Relaxed surfaces of MgHgTe2 (F-43m)

Miller indices refer to the conventional cell with roughly a = 13.0 Å. A slab's termination, or an adsorbate's site, needn't be the most stable one. Unless it was free, the lattice is the bulk crystal's, which may come from another functional.

A (110) slab (12 Hg, 12 Mg and 24 Te atoms), relaxed in r2SCAN+rVV10 with the first 16 atoms held:
48
Lattice="9.1676 0 0 0 12.9649 0 0 0 25.8118" pbc="T T F"
Te 2.324 3.241 11.744
Te 6.843 3.241 11.744
Hg 0 4.852 11.79
Mg 4.584 4.877 11.797
Te 2.26 9.724 11.808
Te 6.908 9.724 11.808
Hg 4.584 11.335 11.762
Mg 0 11.359 11.755
Te 4.584 0 14.068
Hg 2.278 1.63 14.068
Hg 6.889 1.63 14.068
Te 0 6.528 14.068
Te 4.584 6.482 14.068
Mg 2.313 8.088 14.068
Mg 6.855 8.088 14.068
Te 0 12.919 14.068
Te 2.285 9.614 6.932
Te 6.882 9.614 6.932
Te 2.328 3.079 7.026
Te 6.839 3.079 7.026
Mg 0 10.897 7.744
Hg 0 4.357 7.803
Mg 4.584 4.437 7.779
Hg 4.584 10.918 7.759
Mg 2.269 1.666 9.403
Mg 6.899 1.666 9.403
Hg 2.29 8.235 9.364
Hg 6.878 8.235 9.364
Te 0 0.027 9.509
Te 4.584 0.093 9.526
Te 0 6.544 9.518
Te 4.584 6.525 9.544
Te 2.291 9.787 16.269
Te 6.877 9.787 16.269
Te 2.301 3.31 16.353
Te 6.867 3.31 16.353
Mg 4.584 4.919 16.404
Hg 0 5.019 16.485
Mg 0 11.383 16.452
Hg 4.584 11.504 16.528
Hg 2.304 7.653 18.039
Hg 6.864 7.653 18.039
Mg 2.287 1.172 18.07
Mg 6.881 1.172 18.07
Te 4.584 6.303 18.822
Te 0 12.848 18.779
Te 0 6.388 18.927
Te 4.584 12.914 18.924

A (100) slab (8 Hg, 8 Mg and 16 Te atoms), relaxed in r2SCAN+rVV10 with the first 12 atoms held:
32
Lattice="9.1676 0 0 0 9.1676 0 0 0 27.3093" pbc="T T F"
Te 2.324 2.26 12.032
Te 6.843 2.26 12.032
Te 2.324 6.908 12.032
Te 6.843 6.908 12.032
Hg 2.278 4.584 13.642
Hg 6.889 4.584 13.642
Mg 2.271 0 13.667
Mg 6.896 0 13.667
Te 4.584 0 15.227
Te 0 0 15.273
Te 0 4.584 15.318
Te 4.584 4.584 15.273
Hg 2.275 0 8.542
Te 0.121 4.584 8.614
Te 8.807 0 8.658
Te 4.895 0 8.759
Te 4.554 4.584 8.819
Mg 6.964 4.584 9.989
Hg 0.158 2.317 10.252
Mg 4.525 2.308 10.347
Hg 0.158 6.851 10.252
Mg 4.525 6.859 10.347
Mg 0.004 2.235 16.931
Mg 0.004 6.932 16.931
Hg 4.561 2.166 17.025
Hg 4.561 7.001 17.025
Mg 2.486 4.584 17.5
Te 2.225 2.153 18.59
Te 6.908 2.624 18.591
Te 6.908 6.544 18.591
Te 2.225 7.014 18.59
Hg 6.952 0 18.764

A (110) slab (12 Hg, 12 Mg and 24 Te atoms), relaxed in r2SCAN+rVV10:
48
Lattice="9.1676 0 0 0 12.9649 0 0 0 28.1129" pbc="T T F"
Te 2.048 9.555 7.038
Te 7.119 9.555 7.038
Hg 4.584 10.243 7.454
Mg 0 11.066 8.007
Te 0 6.391 9.124
Te 4.584 12.877 9.201
Te 4.584 6.502 9.279
Mg 2.267 7.971 9.396
Mg 6.901 7.971 9.396
Te 0 0.297 9.594
Hg 2.575 1.454 10.188
Hg 6.593 1.454 10.188
Mg 4.584 5.179 11.639
Hg 0 5.304 11.586
Te 2.204 9.794 11.637
Te 6.964 9.794 11.637
Hg 4.584 11.302 11.708
Mg 0 11.507 11.814
Te 2.319 3.508 11.925
Te 6.848 3.508 11.925
Te 4.584 0.037 14.056
Te 0 0.174 14.056
Mg 2.338 1.723 14.056
Mg 6.829 1.723 14.056
Te 0 6.631 14.056
Te 4.584 6.625 14.056
Hg 2.317 8.32 14.056
Hg 6.85 8.32 14.056
Te 2.319 3.508 16.188
Te 6.848 3.508 16.188
Mg 0 11.507 16.299
Hg 4.584 11.302 16.404
Mg 4.584 5.179 16.474
Hg 0 5.304 16.527
Te 2.204 9.794 16.476
Te 6.964 9.794 16.476
Hg 2.575 1.454 17.925
Hg 6.593 1.454 17.925
Te 0 0.297 18.519
Mg 2.267 7.971 18.717
Mg 6.901 7.971 18.717
Te 4.584 6.502 18.833
Te 4.584 12.877 18.911
Te 0 6.391 18.989
Mg 0 11.066 20.106
Hg 4.584 10.243 20.658
Te 2.048 9.555 21.075
Te 7.119 9.555 21.075

A (331) slab (16 Hg, 16 Mg and 32 Te atoms), relaxed in r2SCAN+rVV10 with the first 26 atoms held:
64
Lattice="9.1676 0 0 4.5838 19.9803 0 0 0 25.1361" pbc="T T F"
Te 4.584 5.258 10.53
Te 9.168 5.302 10.519
Te 6.843 15.256 10.561
Te 11.492 15.256 10.561
Hg 2.278 0.535 11.643
Hg 6.889 0.535 11.643
Hg 4.584 10.51 11.661
Mg 9.168 10.535 11.662
Te 2.26 8.931 11.985
Te 6.908 8.931 11.985
Te 4.584 18.884 12.027
Te 9.168 18.929 12.017
Mg 4.584 4.216 13.109
Hg 9.168 4.194 13.121
Mg 6.896 14.182 13.136
Mg 11.439 14.182 13.136
Te 2.324 2.636 13.535
Te 6.843 2.636 13.535
Te 9.168 12.619 13.504
Te 4.584 12.664 13.494
Hg 2.306 7.896 14.617
Hg 6.862 7.896 14.617
Mg 4.584 17.896 14.636
Hg 9.168 17.871 14.635
Te 6.843 16.292 14.96
Te 11.492 16.292 14.96
Te 9.168 17.537 7.247
Te 2.141 7.442 7.397
Te 7.027 7.442 7.397
Te 4.584 17.524 7.43
Hg 4.584 8.561 7.677
Mg 9.168 9.049 7.92
Mg 6.885 18.86 7.865
Mg 11.45 18.86 7.865
Te 4.584 11.278 8.672
Te 2.313 1.481 8.773
Te 6.855 1.481 8.773
Te 9.168 11.548 8.977
Hg 9.168 2.912 9.286
Hg 6.69 12.879 9.302
Hg 11.645 12.879 9.302
Mg 4.584 2.778 9.511
Hg 9.168 16.955 10.02
Mg 2.311 6.847 10.137
Mg 6.856 6.847 10.137
Mg 4.584 16.827 10.112
Te 4.584 6.255 14.891
Te 9.168 6.28 14.929
Mg 9.168 11.363 16.093
Mg 2.262 1.343 16.192
Mg 6.906 1.343 16.192
Hg 4.584 11.238 16.305
Te 4.584 19.841 16.502
Te 9.168 19.884 16.506
Te 6.934 9.793 16.605
Te 11.401 9.793 16.605
Hg 9.168 4.428 17.089
Mg 4.584 4.587 17.073
Hg 6.882 14.451 17.075
Hg 11.453 14.451 17.075
Te 2.346 3.433 18.058
Te 6.822 3.433 18.058
Te 9.168 13.347 18.082
Te 4.584 13.434 18.144
